Relaxed structures: Fd-3m LiZn(110) on R-3c InF3(10-14)

3 cells of LiZn(110) on 2 of InF3(10-14), with [1-1-2] along [20-2-1]; the film is strained by +3.1% and −3.4% in the plane and −0.4% along its normal. The learned potential PET-MAD placed the film on the substrate, for up to three pairs of terminations. DFT then relaxed up to 6 Å on each side of the interface, with the rest of the substrate held and the rest of the film rigid, and the same atoms of each slab alone.

The interface (84 F, 28 In, 36 Li and 36 Zn atoms), relaxed in r2SCAN+rVV10:
184
Lattice="0 7.6715 0 -10.1654 0 0 0 0 46.08" pbc="T T F"
F -9.049 3.408 7.066
F -3.967 3.408 7.066
F -6.212 7.295 7.103
F -1.129 7.295 7.103
In -10.1 2.79 8.57
In -5.017 2.79 8.57
In -5.146 6.635 8.581
In -0.064 6.635 8.581
F -9.338 0.858 8.7
F -4.255 0.858 8.7
F -5.893 4.696 8.675
F -0.81 4.696 8.675
F -6.725 2.084 9.488
F -1.642 2.084 9.488
F -8.516 5.92 9.487
F -3.433 5.92 9.487
F -9.233 3.143 10.425
F -4.15 3.143 10.425
F -6.007 6.971 10.44
F -0.924 6.971 10.44
F -8.415 0.426 11.416
F -3.332 0.426 11.416
In -7.598 2.33 11.393
In -2.516 2.33 11.393
F -6.835 4.262 11.411
F -1.752 4.262 11.411
In -7.652 6.166 11.395
In -2.569 6.166 11.395
F -5.92 1.588 12.338
F -0.838 1.588 12.338
F -9.328 5.421 12.338
F -4.245 5.421 12.338
F -8.492 2.641 13.251
F -3.409 2.641 13.251
F -6.756 6.476 13.251
F -1.673 6.476 13.251
In -5.083 1.873 14.219
In 0 1.873 14.219
F -5.888 3.791 14.219
F -0.806 3.791 14.219
In -5.083 5.709 14.219
In 0 5.709 14.219
F -9.36 7.627 14.219
F -4.277 7.627 14.219
F -6.756 1.105 15.187
F -1.673 1.105 15.187
F -8.492 4.941 15.187
F -3.409 4.941 15.187
F -9.297 2.172 16.086
F -4.215 2.172 16.086
F -5.951 6.008 16.086
F -0.868 6.008 16.086
In -7.624 1.405 17.054
In -2.541 1.405 17.054
F -6.819 3.323 17.054
F -1.736 3.323 17.054
In -7.624 5.24 17.054
In -2.541 5.24 17.054
F -8.43 7.158 17.054
F -3.347 7.158 17.054
F -5.951 0.637 18.022
F -0.868 0.637 18.022
F -9.297 4.473 18.022
F -4.215 4.473 18.022
F -8.492 1.704 18.92
F -3.409 1.704 18.92
F -6.756 5.54 18.92
F -1.673 5.54 18.92
In -5.083 0.936 19.888
In 0 0.936 19.888
F -5.888 2.854 19.888
F -0.806 2.854 19.888
In -5.083 4.772 19.888
In 0 4.772 19.888
F -9.36 6.69 19.888
F -4.277 6.69 19.888
F -6.756 0.169 20.856
F -1.673 0.169 20.856
F -8.492 4.004 20.856
F -3.409 4.004 20.856
F -9.328 1.374 21.727
F -4.129 1.177 21.781
F -0.96 5.008 21.761
F -5.907 5.055 21.791
F -8.574 6.325 22.544
In -7.699 0.519 22.651
In -2.659 4.222 22.736
In -7.663 4.437 22.704
In -2.401 0.359 22.767
F -3.36 6.178 22.811
F -1.736 2.36 22.92
F -6.751 2.505 23.064
F -9.376 3.642 23.583
F -5.986 0.085 23.768
F -4.276 3.394 23.875
F -0.895 7.445 24.09
F -8.604 1.142 24.392
F -3.507 0.714 24.528
F -7.082 5.323 24.47
F -1.958 4.609 24.672
In -5.319 1.786 24.804
In -0.253 3.664 25.334
F -1.201 1.874 25.728
F -9.68 5.527 25.849
In -5.388 5.538 25.775
In -9.726 0.151 25.886
F -6.135 3.385 25.851
Li -2.649 0.751 26.183
F -6.601 0.903 26.321
F -8.929 2.975 26.632
F -4.232 1.59 26.77
Li -7.231 2.524 27.035
F -1.919 6.874 27.029
F -1.153 4.141 27.319
Li -2.762 5.305 27.494
Li -0.311 5.762 27.572
Li -5.498 0.442 27.747
Li -9.66 2.987 28.273
Zn -8.827 0.141 28.465
Zn -4.528 2.988 28.54
Zn -5.337 5.417 28.521
Zn -7.834 5.436 28.585
Zn -1.209 0.39 28.747
Zn -2.059 2.789 28.828
Zn -7.873 1.685 30.218
Li -6.3 3.972 30.35
Li -3.624 4.307 30.429
Zn -4.421 6.826 30.364
Li -6.964 6.905 30.395
Zn -5.42 1.53 30.478
Zn -8.801 4.067 30.545
Li -9.631 6.549 30.461
Li -2.916 1.419 30.592
Li -0.206 1.649 30.588
Zn -1.976 6.576 30.642
Zn -1.091 4.202 30.707
Zn -7.882 5.436 32.54
Zn -5.351 5.405 32.526
Zn -8.753 0.322 32.579
Zn -1.117 0.308 32.65
Li -7.084 2.812 32.582
Zn -4.507 2.846 32.56
Zn -1.987 2.803 32.649
Li -3.678 0.233 32.687
Li -6.2 0.287 32.663
Li -9.61 2.889 32.727
Li -2.808 5.351 32.734
Li -0.245 5.467 32.742
Li -0.302 1.545 34.73
Li -2.794 1.606 34.732
Li -3.691 4.102 34.73
Li -6.183 4.163 34.732
Li -9.571 6.721 34.732
Li -7.079 6.659 34.73
Zn -7.916 1.549 34.757
Zn -5.347 1.603 34.757
Zn -1.139 4.106 34.757
Zn -8.735 4.16 34.757
Zn -4.528 6.663 34.757
Zn -1.958 6.717 34.757
Li -6.234 0.229 36.744
Li -3.643 0.366 36.746
Li -9.622 2.787 36.744
Li -7.032 2.924 36.746
Li -2.845 5.344 36.744
Li -0.255 5.481 36.746
Zn -8.762 0.266 36.917
Zn -1.117 0.331 36.917
Zn -1.985 2.824 36.917
Zn -4.505 2.888 36.917
Zn -7.894 5.446 36.917
Zn -5.374 5.381 36.917
Zn -5.422 1.471 38.812
Zn -7.859 1.689 38.813
Zn -8.811 4.028 38.812
Zn -1.082 4.246 38.813
Zn -2.034 6.585 38.812
Zn -4.47 6.804 38.813
Li -2.879 1.474 39.086
Li -0.236 1.687 39.082
Li -6.267 4.031 39.086
Li -3.625 4.244 39.082
Li -9.656 6.588 39.086
Li -7.013 6.801 39.082

The strained slab of Fd-3m LiZn(110) alone (36 Li and 36 Zn atoms), relaxed in r2SCAN+rVV10:
72
Lattice="0 7.6715 0 -10.1654 0 0 0 0 24" pbc="T T F"
Li -6.258 0.158 6.56
Li -3.599 0.4 6.565
Li -9.655 2.72 6.568
Li -6.997 2.961 6.557
Li -2.876 5.268 6.566
Li -0.217 5.525 6.554
Zn -8.798 0.177 6.874
Zn -1.061 0.394 6.876
Zn -2.028 2.729 6.874
Zn -4.457 2.942 6.874
Zn -5.415 5.284 6.874
Zn -7.843 5.505 6.873
Zn -1.087 4.17 8.746
Zn -1.99 6.618 8.749
Zn -5.378 1.5 8.754
Zn -7.864 1.613 8.752
Zn -8.767 4.064 8.754
Zn -4.477 6.721 8.751
Li -2.84 1.471 8.941
Li -0.235 1.644 8.943
Li -6.231 4.024 8.938
Li -3.624 4.197 8.938
Li -9.62 6.587 8.937
Li -7.013 6.757 8.938
Zn -1.117 0.247 10.931
Zn -8.735 0.305 10.932
Zn -4.504 2.805 10.932
Zn -1.956 2.864 10.932
Zn -7.893 5.363 10.932
Zn -5.346 5.419 10.931
Li -3.677 0.241 10.994
Li -6.177 0.311 10.996
Li -7.061 2.799 10.997
Li -9.562 2.87 10.995
Li -2.787 5.428 10.992
Li -0.286 5.354 10.993
Li -0.289 1.523 13.043
Li -2.781 1.585 13.044
Li -6.169 4.142 13.044
Li -3.677 4.08 13.043
Li -7.066 6.638 13.043
Li -9.557 6.699 13.044
Zn -7.903 1.528 13.069
Zn -5.333 1.582 13.069
Zn -8.722 4.139 13.069
Zn -1.126 4.085 13.069
Zn -4.514 6.642 13.069
Zn -1.945 6.696 13.069
Li -6.22 0.208 15.056
Li -3.63 0.345 15.058
Li -9.609 2.765 15.056
Li -7.019 2.902 15.058
Li -2.832 5.322 15.056
Li -0.242 5.459 15.058
Zn -8.749 0.245 15.229
Zn -1.103 0.31 15.229
Zn -1.972 2.802 15.229
Zn -4.492 2.867 15.229
Zn -7.88 5.424 15.229
Zn -5.36 5.359 15.229
Zn -5.409 1.449 17.125
Zn -7.845 1.668 17.125
Zn -8.797 4.006 17.125
Zn -1.068 4.225 17.125
Zn -2.021 6.564 17.125
Zn -4.457 6.782 17.125
Li -2.865 1.452 17.398
Li -0.223 1.665 17.394
Li -6.254 4.009 17.398
Li -3.611 4.222 17.394
Li -9.642 6.566 17.398
Li -7 6.78 17.394
